Relaxed surfaces of ZrCoGaAl4 (P4/mmm)

Miller indices refer to the conventional cell with roughly a = 4.0 Å, c = 6.7 Å. A slab's termination, or an adsorbate's site, needn't be the most stable one. Unless it was free, the lattice is the bulk crystal's, which may come from another functional.

A (001) slab with H added as an adsorbate (32 Al, 8 Co, 8 Ga, 1 H and 8 Zr atoms), relaxed in r2SCAN with the first 28 atoms held:
57
Lattice="5.7714 5.7714 0 -5.7714 5.7714 0 0 0 26.2766" pbc="T T F"
Ga 0 2.886 6.231
Ga -2.886 5.771 6.231
Ga 2.886 5.771 6.231
Ga 0 8.657 6.231
Zr 0 0 6.354
Zr -2.886 2.886 6.354
Zr 2.886 2.886 6.354
Zr 0 5.771 6.354
Al -1.443 1.442 8.286
Al 1.442 1.443 8.286
Al -4.328 4.329 8.286
Al -1.442 4.328 8.286
Al 1.443 4.329 8.286
Al 4.329 4.328 8.286
Al -1.443 7.214 8.286
Al 1.442 7.215 8.286
Co 0 0 9.58
Co -2.886 2.886 9.58
Co 2.886 2.886 9.58
Co 0 5.771 9.58
Al -1.443 1.443 10.866
Al 1.443 1.443 10.866
Al -4.329 4.329 10.866
Al -1.443 4.329 10.866
Al 1.443 4.329 10.866
Al 4.329 4.329 10.866
Al -1.443 7.214 10.866
Al 1.443 7.214 10.866
Ga 0 2.886 12.888
Ga -2.886 5.771 12.884
Zr 0.003 5.777 12.936
Ga 2.886 5.771 12.892
Zr -2.88 8.66 12.936
Ga 0 8.657 12.897
Zr 2.88 8.654 12.936
Zr -0.003 11.537 12.936
Al -1.295 1.59 15.018
Al 1.295 4.181 15.018
Al -1.571 4.456 14.987
Al 4.185 4.472 15.028
Al -4.201 7.087 14.987
Al 1.586 7.071 15.028
Al -1.312 7.345 15.024
Al 1.312 9.969 15.024
Co 0.002 0.01 16.283
Co -2.876 2.887 16.283
Co 2.876 2.884 16.283
Co -0.002 5.761 16.283
Al 1.926 4.812 17.432
Al 3.845 6.731 17.432
Al 1.144 1.741 17.472
Al -1.144 4.03 17.472
Al -3.95 4.707 17.514
Al -1.821 6.836 17.514
Al 1.024 7.633 17.497
Al -1.024 9.681 17.497
H 0 2.886 18.356

A (001) slab with H added as an adsorbate (32 Al, 8 Co, 8 Ga, 1 H and 8 Zr atoms), relaxed in r2SCAN with the first 28 atoms held:
57
Lattice="5.7714 5.7714 0 -5.7714 5.7714 0 0 0 26.2766" pbc="T T F"
Al 1.035 1.851 6.286
Al -1.035 3.921 6.286
Al -3.921 4.736 6.286
Al 1.851 4.736 6.286
Al -1.851 6.806 6.286
Al 3.921 6.806 6.286
Al 1.035 7.622 6.286
Al -1.035 9.692 6.286
Co 0 0 7.518
Co -2.886 2.886 7.518
Co 2.886 2.886 7.518
Co 0 5.771 7.518
Al -1.319 1.567 8.765
Al 1.319 4.205 8.765
Al -1.567 4.452 8.765
Al 4.205 4.452 8.765
Al -4.205 7.09 8.765
Al 1.567 7.09 8.765
Al -1.319 7.338 8.765
Al 1.319 9.976 8.765
Zr 0 0 10.866
Zr -2.886 2.886 10.866
Ga 0 2.886 10.866
Zr 2.886 2.886 10.866
Ga -2.886 5.771 10.866
Zr 0 5.771 10.866
Ga 2.886 5.771 10.866
Ga 0 8.657 10.866
Al 1.435 1.448 12.923
Al -4.319 4.338 12.942
Al -1.438 4.321 12.923
Al 1.45 4.335 12.908
Al -1.452 7.205 12.918
Al 1.436 7.223 12.924
Al 4.321 7.207 12.905
Al -1.434 10.093 12.924
Co 0.001 0 14.21
Co -2.886 2.887 14.21
Co -0.005 5.774 14.191
Co -2.883 8.652 14.191
Al 1.443 1.443 15.504
Al -1.443 4.328 15.504
Al 1.453 4.339 15.468
Al -1.44 7.217 15.497
Al 1.423 7.232 15.504
Al 4.318 7.204 15.458
Al -1.425 10.08 15.504
Al 1.441 10.098 15.537
Zr 2.879 2.885 17.442
Zr -0.001 5.764 17.442
Zr -0.077 0.083 17.475
Zr -2.803 2.808 17.475
Ga 2.829 5.715 17.49
Ga -2.901 5.756 17.525
Ga 0.081 2.967 17.592
Ga 0.02 8.677 17.556
H -1.205 1.681 18.414

A (001) slab with H added as an adsorbate (32 Al, 8 Co, 8 Ga, 1 H and 8 Zr atoms), relaxed in r2SCAN with the first 28 atoms held:
57
Lattice="5.7714 5.7714 0 -5.7714 5.7714 0 0 0 26.2766" pbc="T T F"
Ga 0 2.886 6.231
Ga -2.886 5.771 6.231
Ga 2.886 5.771 6.231
Ga 0 8.657 6.231
Zr 0 0 6.354
Zr -2.886 2.886 6.354
Zr 2.886 2.886 6.354
Zr 0 5.771 6.354
Al -1.443 1.442 8.286
Al 1.442 1.443 8.286
Al -4.328 4.329 8.286
Al -1.442 4.328 8.286
Al 1.443 4.329 8.286
Al 4.329 4.328 8.286
Al -1.443 7.214 8.286
Al 1.442 7.215 8.286
Co 0 0 9.58
Co -2.886 2.886 9.58
Co 2.886 2.886 9.58
Co 0 5.771 9.58
Al -1.443 1.443 10.866
Al 1.443 1.443 10.866
Al -4.329 4.329 10.866
Al -1.443 4.329 10.866
Al 1.443 4.329 10.866
Al 4.329 4.329 10.866
Al -1.443 7.214 10.866
Al 1.443 7.214 10.866
Zr -0.001 0.002 12.942
Ga -0.003 2.886 12.89
Ga -2.888 5.771 12.895
Zr -0.001 5.77 12.925
Ga 2.888 5.774 12.892
Zr -2.884 8.657 12.93
Ga 0.002 8.66 12.896
Zr 2.882 8.658 12.934
Al -1.294 1.586 15.034
Al 1.317 4.203 15.004
Al -1.592 4.457 15.014
Al 4.198 4.476 15.025
Al -4.208 7.071 15.021
Al 1.571 7.074 15.012
Al -1.306 7.341 14.996
Al 1.298 9.962 15.051
Co -0.017 5.759 16.239
Co -2.874 8.643 16.215
Co 2.888 8.626 16.287
Co 5.752 5.786 16.386
Al 3.65 6.643 17.407
Al 1.155 1.903 17.509
Al -0.989 3.875 17.464
Al 1.756 4.643 17.516
Al -3.848 4.699 17.516
Al -1.859 6.771 17.462
Al 0.973 7.613 17.48
Al -1.043 9.573 17.477
H -0.181 0.51 17.823

A (001) slab with N added as an adsorbate (32 Al, 8 Co, 8 Ga, 1 N and 8 Zr atoms), relaxed in r2SCAN with the first 28 atoms held:
57
Lattice="5.7714 5.7714 0 -5.7714 5.7714 0 0 0 26.2766" pbc="T T F"
Ga 0 2.886 6.231
Ga -2.886 5.771 6.231
Ga 2.886 5.771 6.231
Ga 0 8.657 6.231
Zr 0 0 6.354
Zr -2.886 2.886 6.354
Zr 2.886 2.886 6.354
Zr 0 5.771 6.354
Al -1.443 1.442 8.286
Al 1.442 1.443 8.286
Al -4.328 4.329 8.286
Al -1.442 4.328 8.286
Al 1.443 4.329 8.286
Al 4.329 4.328 8.286
Al -1.443 7.214 8.286
Al 1.442 7.215 8.286
Co 0 0 9.58
Co -2.886 2.886 9.58
Co 2.886 2.886 9.58
Co 0 5.771 9.58
Al -1.443 1.443 10.866
Al 1.443 1.443 10.866
Al -4.329 4.329 10.866
Al -1.443 4.329 10.866
Al 1.443 4.329 10.866
Al 4.329 4.329 10.866
Al -1.443 7.214 10.866
Al 1.443 7.214 10.866
Ga 0 2.886 12.915
Ga -2.886 5.771 12.918
Zr -0.002 5.775 12.932
Ga 2.886 5.771 12.883
Zr -2.882 8.655 12.932
Ga 0 8.657 12.915
Zr 2.882 8.659 12.932
Zr 0.002 11.539 12.932
Al -1.422 1.464 14.978
Al 1.422 4.308 14.978
Al -1.483 4.369 15.02
Al 4.243 4.414 14.998
Al 1.529 7.128 14.998
Al -4.288 7.174 15.02
Al -1.371 7.286 15.004
Al 1.371 10.028 15.004
Co -0.001 5.782 16.288
Co -2.875 8.656 16.288
Co 2.875 8.658 16.288
Co 0.001 11.532 16.288
Al -1.285 1.601 17.517
Al 1.285 4.171 17.517
Al -4.052 4.605 17.546
Al -1.72 6.937 17.546
Al 1.02 7.637 17.466
Al -1.02 9.677 17.466
Al 1.294 1.592 17.597
Al -1.294 4.18 17.597
N 0 2.886 18.243

A (001) slab with N added as an adsorbate (32 Al, 8 Co, 8 Ga, 1 N and 8 Zr atoms), relaxed in r2SCAN with the first 28 atoms held:
57
Lattice="5.7714 5.7714 0 -5.7714 5.7714 0 0 0 26.2766" pbc="T T F"
Ga 0 2.886 6.231
Ga -2.886 5.771 6.231
Ga 2.886 5.771 6.231
Ga 0 8.657 6.231
Zr 0 0 6.354
Zr -2.886 2.886 6.354
Zr 2.886 2.886 6.354
Zr 0 5.771 6.354
Al -1.443 1.442 8.286
Al 1.442 1.443 8.286
Al -4.328 4.329 8.286
Al -1.442 4.328 8.286
Al 1.443 4.329 8.286
Al 4.329 4.328 8.286
Al -1.443 7.214 8.286
Al 1.442 7.215 8.286
Co 0 0 9.58
Co -2.886 2.886 9.58
Co 2.886 2.886 9.58
Co 0 5.771 9.58
Al -1.443 1.443 10.866
Al 1.443 1.443 10.866
Al -4.329 4.329 10.866
Al -1.443 4.329 10.866
Al 1.443 4.329 10.866
Al 4.329 4.329 10.866
Al -1.443 7.214 10.866
Al 1.443 7.214 10.866
Zr 0.002 0.004 12.934
Zr -2.882 2.888 12.934
Ga 0 2.885 12.915
Zr 2.878 2.888 12.931
Ga -2.886 5.771 12.906
Zr 0.003 5.763 12.932
Ga 2.889 5.775 12.896
Ga 0.002 8.659 12.889
Al -1.559 4.418 15.044
Al 4.22 4.442 15.003
Al -4.239 7.098 15.044
Al 1.556 7.105 15.003
Al -1.34 7.317 14.969
Al 1.33 9.987 15.035
Al -1.314 1.571 15.067
Al 1.36 4.245 15.05
Co -0.034 5.799 16.2
Co -2.857 8.623 16.201
Co 5.741 5.752 16.299
Co 2.866 8.626 16.299
Al 3.646 6.53 17.413
Al -3.981 4.675 17.55
Al -1.854 6.803 17.474
Al 0.987 7.575 17.502
Al -1.078 9.642 17.501
Al 1.061 1.782 17.573
Al -1.105 3.948 17.573
Al 1.598 4.485 17.678
N 0.381 3.268 18.4

A (001) slab (32 Al, 8 Co, 8 Ga and 8 Zr atoms), relaxed in r2SCAN with the first 28 atoms held:
56
Lattice="5.7714 5.7714 0 -5.7714 5.7714 0 0 0 26.2766" pbc="T T F"
Ga 0 2.886 6.231
Ga -2.886 5.771 6.231
Ga 2.886 5.771 6.231
Ga 0 8.657 6.231
Zr 0 0 6.354
Zr -2.886 2.886 6.354
Zr 2.886 2.886 6.354
Zr 0 5.771 6.354
Al -1.443 1.442 8.286
Al 1.442 1.443 8.286
Al -4.328 4.329 8.286
Al -1.442 4.328 8.286
Al 1.443 4.329 8.286
Al 4.329 4.328 8.286
Al -1.443 7.214 8.286
Al 1.442 7.215 8.286
Co 0 0 9.58
Co -2.886 2.886 9.58
Co 2.886 2.886 9.58
Co 0 5.771 9.58
Al -1.443 1.443 10.866
Al 1.443 1.443 10.866
Al -4.329 4.329 10.866
Al -1.443 4.329 10.866
Al 1.443 4.329 10.866
Al 4.329 4.329 10.866
Al -1.443 7.214 10.866
Al 1.443 7.214 10.866
Zr 0.001 0.001 12.929
Zr -2.885 2.886 12.929
Ga 0 2.886 12.898
Zr 2.885 2.885 12.929
Ga -2.886 5.771 12.898
Zr -0.001 5.77 12.929
Ga 2.886 5.771 12.898
Ga 0 8.657 12.897
Al -1.317 1.569 15.023
Al 1.317 4.203 15.023
Al -1.566 4.452 15.022
Al 4.204 4.453 15.023
Al -4.205 7.091 15.022
Al 1.568 7.089 15.023
Al -1.32 7.337 15.022
Al 1.32 9.977 15.022
Co -0.001 -0.001 16.274
Co -2.886 2.885 16.274
Co 2.886 2.886 16.274
Co 0.001 5.772 16.274
Al 1.037 1.848 17.505
Al -1.037 3.923 17.505
Al -3.92 4.737 17.505
Al 1.85 4.735 17.502
Al -1.851 6.806 17.505
Al 3.922 6.807 17.502
Al 1.035 7.622 17.503
Al -1.035 9.692 17.503
